Relaxed point defects in LaW2BiO9 (C2/c)

Each is one defect in a periodic cell, named by the atoms that it adds and removes. Nearby atoms may have rearranged, and its site needn't be the most stable one. Unless it was free, the lattice is the bulk crystal's, which may come from another functional.

F in place of one O atom (Bi4FLa4O35W8, charge -1), loosely relaxed in r2SCAN:
52
Lattice="-6.7164 -7.352 -0.0087 -6.7164 7.352 -0.0087 6.2174 0 -9.0101" pbc="T T T"
Bi 1.054 0.255 -8.68
O -1.989 4.382 -8.544
O 4.783 -0.155 -8.286
O -3.522 1.486 -8.318
O -0.941 0.824 -8.058
W -5.26 2.26 -8.096
W -5.085 -2.643 -7.37
O 1.132 -1.23 -7.146
O 0.378 3.501 -7.041
O -3.556 -3.36 -6.895
O -0.848 -3.345 -6.912
La -2.057 -5.45 -6.793
O -6.277 1.421 -6.783
La -1.954 2.608 -6.798
O -4.189 3.491 -6.844
W 0.879 -2.958 -6.551
O -5.334 -1.154 -6.372
O 2.304 1.299 -6.225
O -3.166 0.857 -5.437
O -8.808 -0.153 -5.269
O -0.451 1.352 -5.146
O -2.02 4.346 -5.051
Bi -5.205 0.365 -4.842
W 1.304 1.368 -4.743
O -5.789 4.383 -4.747
O -1.607 -4.827 -4.445
Bi -1.986 -0.449 -4.256
W -8.452 -1.495 -4.186
O -5.004 -4.526 -3.826
O -6.694 -1.299 -3.798
O -3.955 -1.025 -3.699
O 1.546 -0.075 -3.742
O -9.535 -1.438 -2.75
W -8.259 2.689 -2.694
O -1.905 0.958 -2.618
La -5.179 5.149 -2.523
O -3.702 3.195 -2.423
O -7.551 -3.624 -2.341
La -5.168 -2.576 -2.256
O -2.714 -3.426 -2.185
O -6.633 3.179 -2.198
O -8.571 1.064 -1.965
W -2.125 2.598 -1.881
O -0.693 -1.385 -1.825
O -6.411 -0.862 -0.958
O -3.565 -1.221 -0.778
W -1.801 -1.464 -0.395
F -12.225 0.985 -0.37
Bi -8.49 -0.271 -0.275
O -5.159 -3.772 -0.238
O -11.263 -2.236 -0.107
O -2.184 2.424 -0.122

F in place of one O atom (Bi4FLa4O35W8, atomic moments summing to 0.9 μB), loosely relaxed in r2SCAN:
52
Lattice="-6.7164 -7.352 -0.0087 -6.7164 7.352 -0.0087 6.2174 0 -9.0101" pbc="T T T"
O -4.961 -2.388 -8.974
Bi 1.087 0.335 -8.714
O -2.056 4.343 -8.495
O -3.465 1.289 -8.364
W -5.268 1.83 -8.425
O 4.643 -0.164 -8.225
O -0.897 0.778 -8.04
W -5.039 -2.733 -7.226
O 1.269 -1.233 -7.211
O -6.382 1.261 -7.072
O -4.597 3.257 -6.965
O 0.364 3.471 -6.885
La -2.077 -5.496 -6.761
O -0.675 -3.32 -6.791
La -2.03 2.562 -6.8
O -3.508 -3.433 -6.711
W 0.949 -2.801 -6.395
O -5.255 -1.17 -6.354
O 2.248 1.253 -6.251
O -3.243 0.934 -5.401
O -8.826 -0.16 -5.288
O -0.534 1.358 -5.157
O -2.212 4.349 -5.09
Bi -5.28 0.373 -4.869
W 1.234 1.454 -4.786
O -5.642 4.783 -4.659
O -1.45 -4.845 -4.46
W -8.499 -1.517 -4.22
Bi -2.06 -0.337 -4.181
O -5.064 -4.382 -3.975
O -6.724 -1.363 -3.899
O 1.51 0.111 -3.673
O -4.048 -0.888 -3.627
O -9.514 -1.321 -2.744
W -8.153 2.755 -2.71
O -1.968 1.094 -2.589
O -7.608 -3.488 -2.335
O -2.696 -3.422 -2.259
La -5.174 -2.572 -2.302
O -3.74 3.368 -2.308
O -6.575 3.398 -2.244
La -5.147 5.445 -2.248
O -8.359 1.147 -1.913
W -2.166 2.73 -1.83
O -0.756 -1.301 -1.738
O -6.312 -0.847 -0.986
O -3.622 -1.288 -0.757
F -11.779 0.322 -0.649
O -5.216 -4.203 -0.495
Bi -8.396 -0.345 -0.353
W -1.873 -1.487 -0.336
O -8.856 -4.831 -0.078
